Relaxed structures: Ibam V6Si5(011) on P4/mmm FePt(100)

1 cell of V6Si5(011) on 6 of FePt(100), with [100] along [001]; the film is strained by −0.3% and −0.9% in the plane and +0.5% along its normal. The learned potential PET-MAD placed the film on the substrate, for up to three pairs of terminations. DFT then relaxed up to 6 Å on each side of the interface, with the rest of the substrate held and the rest of the film rigid, and the same atoms of each slab alone.

The strained slab of Ibam V6Si5(011) alone (30 Si and 36 V atoms), relaxed in r2SCAN+rVV10:
66
Lattice="0 7.4183 0 -8.1816 -3.7091 0 0 0 26.88" pbc="T T F"
Si -6.274 -2.733 6.711
Si -3.974 0.336 7.231
V -7.933 3.123 7.38
V -5.149 2.548 7.47
V -4.165 5.22 7.614
V -6.124 -0.434 7.823
Si -2.065 6.312 7.754
V -2.063 1.381 8.195
Si -7.943 -1.93 8.415
V -0.9 4.162 8.57
Si -3.257 3.335 8.753
Si -6.943 1.729 8.997
V -5.804 4.103 9.307
V -0.541 7.035 9.595
Si -4.702 -1.043 9.715
V -4.671 1.454 9.661
V -6.943 -0.418 10.193
Si -2.774 0.229 10.303
V -2.727 5.184 10.253
V -1.586 2.448 10.592
Si -0.488 4.833 10.992
Si -4.032 3.306 11.113
Si -7.608 -2.613 11.25
V -6.54 2.456 11.621
Si -5.35 0.255 11.947
V -5.381 -2.239 11.981
V -1.199 -0.402 11.998
V -7.579 -0.393 12.541
Si -3.442 -1.087 12.566
V -3.408 1.423 12.575
V -2.263 4.121 12.933
Si -1.159 1.778 13.262
Si -4.74 3.306 13.418
Si -0.104 5.505 13.578
V -7.207 -3.257 13.91
Si -6.026 -1.068 14.262
V -1.903 -0.416 14.296
V -6.055 1.429 14.27
V -0.085 3.317 14.847
Si -4.143 0.257 14.879
V -4.115 5.178 14.875
V -2.945 2.462 15.207
Si -1.869 4.82 15.559
Si -5.433 3.303 15.653
Si -0.811 1.124 15.856
V -7.921 2.462 16.151
V -6.737 -2.215 16.512
V -2.563 -0.402 16.64
Si -6.718 0.277 16.567
V -4.767 1.437 17.115
Si -4.795 -1.062 17.163
V -0.788 3.311 17.188
V -3.658 4.102 17.418
Si -2.54 1.75 17.915
Si -6.185 3.293 17.858
V -0.336 0.461 18.332
Si -1.508 5.486 18.265
V -7.394 1.424 18.778
Si -7.387 -1.056 18.921
V -3.287 -0.406 18.987
V -5.424 -2.3 19.237
V -4.476 2.507 19.411
V -1.467 3.233 19.428
Si -5.464 0.238 19.495
Si -3.248 4.67 20.005
Si -6.816 3.337 20.125

The interface (30 Fe, 30 Pt, 30 Si and 36 V atoms), relaxed in r2SCAN+rVV10:
126
Lattice="0 7.4183 0 -8.1816 -3.7091 0 0 0 40.32" pbc="T T F"
Pt -6.818 -1.855 6.921
Pt -4.091 -1.855 6.921
Pt -6.818 1.855 6.921
Pt -4.091 1.855 6.921
Pt -1.364 1.855 6.921
Pt -1.364 5.564 6.921
Fe -5.454 0 8.285
Fe -2.727 0 8.285
Fe 0 0 8.285
Fe -5.454 3.709 8.285
Fe -2.727 3.709 8.285
Fe 0 3.709 8.285
Pt -6.818 -1.855 9.648
Pt -4.091 -1.855 9.648
Pt -6.818 1.855 9.648
Pt -4.091 1.855 9.648
Pt -1.364 1.855 9.648
Pt -1.364 5.564 9.648
Fe -5.454 0 11.012
Fe -2.727 0 11.012
Fe 0 0 11.012
Fe -5.454 3.709 11.012
Fe -2.727 3.709 11.012
Fe 0 3.709 11.012
Pt -6.818 -1.855 12.375
Pt -4.091 -1.855 12.375
Pt -6.818 1.855 12.375
Pt -4.091 1.855 12.375
Pt -1.364 1.855 12.375
Pt -1.364 5.564 12.375
Fe -5.454 0 13.739
Fe -2.727 0 13.739
Fe 0 0 13.739
Fe -5.454 3.709 13.739
Fe -2.727 3.709 13.739
Fe 0 3.709 13.739
Pt -4.089 -1.853 15.101
Pt -6.818 -1.845 15.08
Pt -6.819 1.843 15.087
Pt -4.091 1.857 15.1
Pt -1.361 1.859 15.067
Pt -1.361 5.561 15.114
Fe -8.155 0.004 16.444
Fe -5.411 0 16.437
Fe -2.723 0.011 16.427
Fe -0.022 -0.002 16.439
Fe -5.518 3.702 16.404
Fe -2.729 3.705 16.382
Pt -6.829 -1.8 17.811
Pt -6.821 1.798 17.825
Pt -1.357 1.932 17.795
Pt -4.105 1.958 17.876
Pt -4.112 5.447 17.854
Pt -1.369 5.468 17.905
Fe -2.788 -0.061 18.884
Fe -0.038 7.366 19.027
Fe -5.339 0.004 19.106
Fe -5.497 3.74 19.205
Fe -2.752 3.706 19.188
Fe -0.095 3.799 19.499
Si -6.896 -1.895 20.18
V -1.46 1.463 20.304
Si -6.824 2.054 20.257
V -4.264 2.065 20.825
V -1.31 5.774 20.883
V -4.364 4.908 21.027
Si -3.528 -0.236 21.073
V -6.107 0.088 21.42
Si -2.324 3.481 21.55
Si -8.094 -3.501 21.925
V -0.099 2.763 22.106
V -2.085 1.075 22.58
V -6.034 2.845 22.595
Si -6.192 -2.063 22.67
V -4.706 0.2 23.296
Si -7.33 0.965 23.384
Si -3.815 2.584 23.363
Si -2.709 6.098 23.396
V -1.617 3.841 24.022
Si -0.479 1.591 24.343
V -4.513 4.731 24.258
V -0.525 6.52 24.265
V -6.718 -0.923 24.929
V -2.719 0.918 24.88
Si -6.74 3.989 24.901
V -5.561 1.775 25.303
Si -4.489 -0.581 25.703
Si -8.027 0.961 25.759
Si -3.392 3.16 25.919
V -2.313 5.525 26.251
Si -1.131 0.296 26.604
V -1.161 2.794 26.611
V -5.191 4.657 26.637
Si -7.431 -2.088 27.22
V -3.372 0.972 27.189
V -7.402 2.833 27.216
V -6.245 0.103 27.577
Si -5.172 2.465 27.905
Si -0.534 4.664 28.068
Si -4.111 -1.225 28.224
V -3.024 3.834 28.522
V -1.842 6.547 28.844
Si -1.791 1.645 28.86
V -5.882 4.67 28.918
Si -8.112 -3.432 29.526
V -8.035 -0.913 29.5
V -4.045 0.975 29.473
V -6.922 1.763 29.857
Si -5.779 -0.571 30.226
Si -1.238 4.668 30.323
Si -4.795 3.132 30.478
V -3.643 5.519 30.832
Si -2.382 0.31 31.027
V -2.495 2.785 31.088
V -6.607 -2.758 31.312
V -0.524 6.465 31.778
V -7.619 0.023 31.883
V -4.63 0.929 31.881
Si -0.779 1.545 32.292
Si -6.453 2.355 32.561
Si -1.91 4.598 32.698
Si -5.369 -1.217 32.85
V -4.355 3.829 32.828
V -2.982 -0.677 33.151
V -7.057 -2.901 33.498
Si -3.02 1.846 33.501

The strained slab of Ibam V6Si5(011) alone (30 Si and 36 V atoms), relaxed in r2SCAN+rVV10:
66
Lattice="0 7.4183 0 -8.1816 -3.7091 0 0 0 26.88" pbc="T T F"
V -1.381 1.185 6.802
Si -5.522 3.824 6.861
V -5.423 -1.02 7.171
Si -3.048 -0.5 7.422
V -4.151 1.849 7.471
Si -6.552 1.097 7.59
Si -2.055 3.294 7.834
Si -7.775 -3.342 8.157
V -3.863 4.777 8.408
V -7.958 -0.807 8.546
V -0.845 5.56 8.483
V -1.901 0.999 9.062
Si -6.095 -2.072 9.269
V -5.98 2.872 9.261
V -4.816 0.134 9.438
Si -3.683 2.541 9.833
Si -7.201 0.96 10.008
Si -2.701 -1.187 10.119
V -1.561 3.907 10.462
Si -0.382 1.674 10.812
V -4.431 4.702 10.843
V -0.425 6.578 10.787
V -2.609 1.009 11.424
V -6.649 -0.884 11.502
Si -6.685 4.046 11.481
V -5.466 1.868 11.8
Si -4.392 -0.507 12.124
Si -7.954 1.009 12.29
Si -3.319 3.208 12.45
V -2.24 5.573 12.782
Si -1.058 0.344 13.135
V -1.088 2.841 13.142
V -5.118 4.704 13.169
V -3.299 1.019 13.72
V -7.33 2.881 13.747
Si -7.358 -2.04 13.752
V -6.173 0.151 14.109
Si -5.1 2.512 14.436
Si -0.462 4.712 14.599
Si -4.038 -1.178 14.755
V -2.951 3.882 15.054
Si -1.718 1.693 15.391
V -5.809 4.718 15.449
V -1.77 6.595 15.376
V -7.962 -0.865 16.032
V -3.972 1.023 16.004
Si -8.039 -3.384 16.058
V -6.849 1.81 16.388
Si -5.707 -0.523 16.757
Si -1.165 4.715 16.855
Si -4.722 3.18 17.01
V -3.57 5.566 17.364
Si -2.31 0.357 17.558
V -2.423 2.833 17.62
V -6.534 -2.71 17.844
V -0.452 6.512 18.31
V -7.546 0.07 18.415
V -4.557 0.976 18.412
Si -0.707 1.592 18.823
Si -6.38 2.402 19.093
Si -1.838 4.645 19.23
Si -5.297 -1.169 19.381
V -4.282 3.877 19.36
V -2.91 -0.63 19.683
V -6.984 -2.853 20.029
Si -2.948 1.893 20.033

The strained slab of Ibam V6Si5(011) alone (30 Si and 36 V atoms), relaxed in r2SCAN+rVV10:
66
Lattice="0 7.4183 0 -8.1816 -3.7091 0 0 0 26.88" pbc="T T F"
Si -0.937 1.904 6.689
Si -4.542 0.538 6.811
Si -2.254 5.001 7.346
V -6.218 2.075 7.42
V -3.308 2.717 7.447
V -2.348 0.114 7.616
Si -0.322 6.298 7.844
V -4.429 -1.752 7.857
V -0.324 3.811 8.075
V -7.401 -2.633 8.503
Si -6.21 -0.222 8.559
Si -1.539 1.952 8.968
Si -5.199 3.528 8.972
V -4.04 1.167 9.361
Si -2.955 -1.124 9.717
V -6.943 1.961 9.663
V -2.949 3.807 9.723
V -5.178 -1.749 10.232
V -1.001 0.051 10.314
Si -1.004 5.012 10.266
V -7.996 -0.883 10.674
Si -6.934 4.153 11
Si -2.303 1.946 11.197
Si -5.864 0.455 11.292
V -4.812 2.799 11.643
V -3.645 0.068 12.006
V -7.647 1.946 12.024
Si -3.62 4.994 11.989
V -5.836 -1.744 12.579
V -1.685 3.827 12.606
Si -1.714 6.324 12.61
V -0.528 1.097 12.968
Si -7.637 -0.251 13.295
Si -2.999 1.948 13.458
Si -6.575 3.477 13.614
V -5.478 1.133 13.941
Si -4.295 -1.077 14.309
V -4.327 3.832 14.3
V -0.161 5.651 14.333
V -6.527 -1.763 14.86
V -2.351 0.069 14.874
Si -2.388 4.995 14.897
V -1.219 2.791 15.231
Si -0.119 0.441 15.591
Si -3.695 1.942 15.725
Si -7.254 0.4 15.864
V -6.165 2.776 16.198
Si -4.963 4.991 16.544
V -5.006 0.059 16.58
V -0.787 5.663 16.663
Si -3.031 -1.107 17.117
V -3.04 3.817 17.159
V -7.187 -1.784 17.254
V -1.916 1.144 17.536
Si -0.789 3.499 17.865
Si -4.477 1.952 18.012
V -6.845 1.082 18.268
Si -7.946 3.458 18.393
V -5.643 3.885 18.681
V -1.583 5.66 18.992
Si -5.657 -1.039 19.072
V -3.581 0.097 19.173
V -2.608 2.706 19.375
V -7.936 -1.647 19.455
Si -3.732 4.943 19.601
Si -1.48 0.563 20.124
